Relaxed structures: Fd-3m LaMg2(110) on F-43m BeS(110)

1 cell of LaMg2(110) on 3 of BeS(110), with [1-10] along [1-1-2]; the film is strained by −3.8% and −3.8% in the plane and +3.0% along its normal. The learned potential PET-MAD placed the film on the substrate, for up to three pairs of terminations. DFT then relaxed up to 6 Å on each side of the interface, with the rest of the substrate held and the rest of the film rigid, and the same atoms of each slab alone.

The interface (33 Be, 8 La, 16 Mg and 33 S atoms), relaxed in r2SCAN+rVV10:
90
Lattice="3.4399 4.8647 0 -6.8798 4.8647 0 0 0 43.2" pbc="T T F"
S -1.722 3.59 6.537
S 1.717 3.59 6.537
S -1.722 8.455 6.537
Be -3.442 4.526 7.028
Be -0.002 4.526 7.028
Be -3.442 9.39 7.028
S 0.002 1.22 8.344
Be -1.718 2.434 8.287
Be 1.722 2.434 8.287
S -3.438 6.085 8.344
S 0.002 6.085 8.344
Be -1.718 7.299 8.287
S -1.719 3.641 10.042
S 1.72 3.641 10.042
S -1.719 8.506 10.042
Be -3.439 4.861 10.073
Be 0.001 4.861 10.073
Be -3.439 9.726 10.073
S 0 1.216 11.766
Be -1.72 2.432 11.766
Be 1.72 2.432 11.766
S -3.44 6.081 11.766
S 0 6.081 11.766
Be -1.72 7.297 11.766
Be 0 0 13.486
S -5.16 3.649 13.486
S -1.72 3.648 13.486
S 1.72 3.648 13.486
Be -3.44 4.865 13.486
Be 0 4.865 13.486
S 0 1.216 15.206
Be -1.72 2.432 15.206
Be 1.72 2.432 15.206
S -3.44 6.081 15.206
S 0 6.081 15.206
Be -1.72 7.297 15.206
Be 0 0 16.926
S -5.16 3.648 16.926
S -1.72 3.648 16.926
S 1.72 3.648 16.926
Be -3.44 4.865 16.926
Be 0 4.865 16.926
S 0 1.216 18.646
Be -1.72 2.432 18.646
Be 1.72 2.432 18.646
S -3.44 6.081 18.646
S 0 6.081 18.646
Be -1.72 7.297 18.646
S -1.717 3.646 20.349
Be -3.44 4.851 20.348
S -1.721 8.51 20.347
S 1.722 3.651 20.358
Be -6.873 4.861 20.366
Be -0.003 4.864 20.365
Be -1.697 2.401 22.042
Be -1.716 7.282 22.046
S 0.016 1.202 22.096
Be 1.702 2.433 22.06
S -3.447 6.08 22.089
S -0.001 6.091 22.08
Be -3.407 4.699 23.625
S -1.669 3.595 23.724
S 1.698 3.685 23.772
Be -0.079 4.95 23.829
S -1.743 8.468 23.751
Be 0.047 0.071 23.887
Mg -0.106 2.486 25.667
La -3.574 6.928 25.66
Mg 1.581 5.031 25.998
La -3.43 3.114 26.087
Mg -6.138 5.044 27.33
Mg -0.989 5.055 27.392
La -1.817 2.007 28.98
La 1.45 3.251 28.965
Mg -3.618 5.082 28.974
Mg -1.902 7.484 28.968
Mg -6.203 5.048 30.571
Mg -1.035 5.064 30.585
Mg -0.178 2.614 32.178
La -3.662 3.261 32.182
Mg 1.543 5.044 32.177
La -3.574 6.833 32.184
Mg -1.024 5.034 33.757
Mg -6.212 5.056 33.753
La -1.848 1.953 35.319
La 1.486 3.272 35.319
Mg -3.618 5.038 35.321
Mg -1.904 7.475 35.325
Mg -0.98 4.988 36.864
Mg -6.262 5.099 36.862

The strained slab of Fd-3m LaMg2(110) alone (8 La and 16 Mg atoms), relaxed in r2SCAN+rVV10:
24
Lattice="3.4399 4.8647 0 -6.8798 4.8647 0 0 0 24" pbc="T T F"
Mg -0.189 2.616 6.436
Mg 1.531 5.048 6.435
La -3.705 3.279 6.518
La -3.553 6.818 6.515
Mg -6.188 5.034 7.951
Mg -1.07 5.064 7.951
La -1.838 1.959 9.52
La 1.459 3.275 9.52
Mg -3.629 5.049 9.569
Mg -1.91 7.481 9.568
Mg -1.045 5.049 11.175
Mg -6.215 5.052 11.174
Mg -0.19 2.619 12.766
La -3.674 3.266 12.771
Mg 1.531 5.049 12.765
La -3.587 6.838 12.772
Mg -1.036 5.039 14.346
Mg -6.225 5.061 14.341
La -1.86 1.958 15.907
La 1.474 3.277 15.908
Mg -3.63 5.043 15.909
Mg -1.916 7.48 15.914
Mg -0.992 4.993 17.453
Mg -6.274 5.104 17.451

The interface (33 Be, 8 La, 16 Mg and 33 S atoms), relaxed in r2SCAN+rVV10:
90
Lattice="3.4399 4.8647 0 -6.8798 4.8647 0 0 0 43.2" pbc="T T F"
S -1.722 3.59 6.993
S 1.717 3.59 6.993
S -1.722 8.455 6.993
Be -3.442 4.526 7.484
Be -0.002 4.526 7.484
Be -3.442 9.39 7.484
Be -1.718 2.434 8.743
Be 1.722 2.434 8.743
Be -1.718 7.299 8.743
S 0.002 1.22 8.801
S -3.438 6.085 8.801
S 0.002 6.085 8.801
S -1.719 3.641 10.499
S 1.72 3.641 10.499
Be -3.439 4.861 10.529
Be 0.001 4.861 10.529
S -1.719 8.506 10.499
Be -3.439 9.726 10.529
S 0 1.216 12.222
Be -1.72 2.432 12.222
Be 1.72 2.432 12.222
S -3.44 6.081 12.222
S 0 6.081 12.222
Be -1.72 7.297 12.222
Be 0 0 13.942
S -5.16 3.649 13.942
S -1.72 3.648 13.942
S 1.72 3.648 13.942
Be -3.44 4.865 13.942
Be 0 4.865 13.942
S 0 1.216 15.662
Be -1.72 2.432 15.662
Be 1.72 2.432 15.662
S -3.44 6.081 15.662
S 0 6.081 15.662
Be -1.72 7.297 15.662
Be 0 0 17.382
S -5.16 3.648 17.382
S -1.72 3.648 17.382
S 1.72 3.648 17.382
Be -3.44 4.865 17.382
Be 0 4.865 17.382
S 0 1.216 19.102
Be -1.72 2.432 19.102
Be 1.72 2.432 19.102
S -3.44 6.081 19.102
S 0 6.081 19.102
Be -1.72 7.297 19.102
S -1.726 3.644 20.821
S -5.149 3.671 20.785
S 1.727 3.656 20.81
Be -6.873 4.871 20.813
Be -3.428 4.883 20.839
Be -0.007 4.854 20.811
S 0.012 1.231 22.541
Be -1.735 2.408 22.522
S -0.017 6.067 22.533
Be -5.132 7.303 22.511
Be -1.705 7.32 22.469
S -3.406 6.114 22.571
S -5.114 3.739 24.126
S 1.746 3.706 24.209
Be -0.033 4.812 24.242
S -1.741 3.575 24.262
Be -6.843 4.847 24.267
Be -3.403 4.97 24.366
Mg 0.367 2.192 25.562
Mg -0.602 6.955 25.557
Mg -5.252 4.621 26.795
Mg -3.498 6.939 26.781
La 1.62 5.051 26.978
La -1.729 4.27 27.119
Mg 0.754 2.163 28.557
Mg -0.824 7.16 28.564
La -3.456 8.772 29.969
Mg -1.756 2.213 30.188
Mg -0.022 4.654 30.211
La -3.578 5.321 30.219
Mg 0.802 2.209 31.761
Mg -0.91 7.075 31.768
Mg -5.218 4.643 33.299
Mg -3.496 7.073 33.298
La -1.776 4.03 33.373
La 1.662 5.254 33.366
Mg 0.84 2.187 34.921
Mg -0.945 7.091 34.91
La -3.519 5.259 36.281
La -3.466 8.875 36.295
Mg -1.772 2.201 36.396
Mg -0.061 4.641 36.401

The strained slab of Fd-3m LaMg2(110) alone (8 La and 16 Mg atoms), relaxed in r2SCAN+rVV10:
24
Lattice="3.4399 4.8647 0 -6.8798 4.8647 0 0 0 24" pbc="T T F"
Mg 0.73 2.34 6.391
Mg -0.824 7.08 6.391
La -1.711 4.059 8.041
Mg -5.205 4.71 7.993
La 1.618 5.36 8.041
Mg -3.486 7.143 7.993
Mg 0.807 2.284 9.608
Mg -0.897 7.138 9.609
Mg -1.764 2.278 11.197
Mg -0.044 4.711 11.198
La -3.555 5.374 11.195
La -3.411 8.912 11.198
Mg 0.815 2.278 12.808
Mg -0.897 7.143 12.815
Mg -5.204 4.711 14.346
Mg -3.482 7.141 14.346
La -1.762 4.098 14.42
La 1.676 5.322 14.413
Mg 0.854 2.256 15.968
Mg -0.931 7.159 15.957
La -3.505 5.327 17.329
La -3.453 8.943 17.343
Mg -1.758 2.269 17.443
Mg -0.047 4.709 17.449

The interface (33 Be, 8 La, 16 Mg and 33 S atoms), relaxed in r2SCAN+rVV10:
90
Lattice="3.4399 4.8647 0 -6.8798 4.8647 0 0 0 44.8" pbc="T T F"
S -1.722 3.59 7.028
S 1.717 3.59 7.028
S -1.722 8.455 7.028
Be -3.442 4.526 7.519
Be -0.002 4.526 7.519
Be -3.442 9.39 7.519
S 0.002 1.22 8.836
Be -1.718 2.434 8.778
Be 1.722 2.434 8.778
S -3.438 6.085 8.836
S 0.002 6.085 8.836
Be -1.718 7.299 8.778
S -1.719 3.641 10.534
S 1.72 3.641 10.534
S -1.719 8.506 10.534
Be -3.439 4.861 10.565
Be 0.001 4.861 10.565
Be -3.439 9.726 10.565
S 0 1.216 12.258
Be -1.72 2.432 12.258
Be 1.72 2.432 12.258
S -3.44 6.081 12.258
S 0 6.081 12.258
Be -1.72 7.297 12.258
Be 0 0 13.977
S -5.16 3.649 13.977
S -1.72 3.648 13.977
S 1.72 3.648 13.977
Be -3.44 4.865 13.977
Be 0 4.865 13.977
S 0 1.216 15.697
Be -1.72 2.432 15.697
Be 1.72 2.432 15.697
S -3.44 6.081 15.697
S 0 6.081 15.697
Be -1.72 7.297 15.697
Be 0 0 17.417
S -5.16 3.648 17.417
S -1.72 3.648 17.417
S 1.72 3.648 17.417
Be -3.44 4.865 17.417
Be 0 4.865 17.417
S 0 1.216 19.137
Be -1.72 2.432 19.137
Be 1.72 2.432 19.137
S -3.44 6.081 19.137
S 0 6.081 19.137
Be -1.72 7.297 19.137
S 1.733 3.665 20.82
Be -3.442 4.837 20.84
S -1.708 3.649 20.873
Be -6.867 4.874 20.861
Be 0.006 4.876 20.863
S -1.726 8.496 20.859
Be -5.134 7.282 22.477
S 0.034 1.241 22.582
Be -1.685 2.449 22.608
S -3.445 6.016 22.584
S 0.017 6.106 22.607
Be -1.738 7.255 22.562
S 1.767 3.732 24.121
Be 0.024 4.778 24.198
Be -3.451 4.713 24.297
S -1.767 8.407 24.301
Be 0.069 0.098 24.358
S -1.658 3.619 24.391
Mg -3.92 6.988 25.471
Mg -0.108 2.204 26.378
Mg 1.682 4.716 26.713
La -1.787 5.145 26.925
La -5.091 4.327 27.051
Mg -2.593 2.193 28.451
Mg -4.196 7.243 28.453
La 0.067 3.932 29.88
La -0.035 0.529 30.103
Mg -3.379 4.695 30.094
Mg -1.668 7.111 30.061
Mg -2.543 2.24 31.654
Mg -4.255 7.106 31.661
Mg 0.048 2.236 33.211
Mg 1.762 4.665 33.212
La -1.712 5.307 33.213
La -5.099 4.047 33.258
Mg -2.495 2.212 34.782
Mg -4.26 7.097 34.821
La 0.028 0.407 36.25
Mg -1.646 7.064 36.346
La 0.132 4 36.35
Mg -3.365 4.648 36.352
Mg -2.419 2.149 37.849

The strained slab of Fd-3m LaMg2(110) alone (8 La and 16 Mg atoms), relaxed in r2SCAN+rVV10:
24
Lattice="3.4399 4.8647 0 -6.8798 4.8647 0 0 0 25.6" pbc="T T F"
Mg -4.223 7.095 6.48
Mg 0.027 2.256 8.017
La -4.967 3.972 7.987
Mg 1.756 4.703 8.017
La -1.77 5.361 8.033
Mg -2.544 2.26 9.573
Mg -4.237 7.108 9.611
La -0.021 0.482 11.134
La 0.095 4.04 11.192
Mg -3.4 4.686 11.175
Mg -1.676 7.125 11.175
Mg -2.542 2.259 12.803
Mg -4.255 7.125 12.81
Mg 0.048 2.255 14.36
La -5.099 4.066 14.406
Mg 1.762 4.684 14.361
La -1.712 5.326 14.362
Mg -2.495 2.231 15.931
Mg -4.26 7.116 15.97
La 0.028 0.426 17.399
La 0.133 4.019 17.499
Mg -3.365 4.667 17.5
Mg -1.645 7.082 17.495
Mg -2.418 2.168 18.997
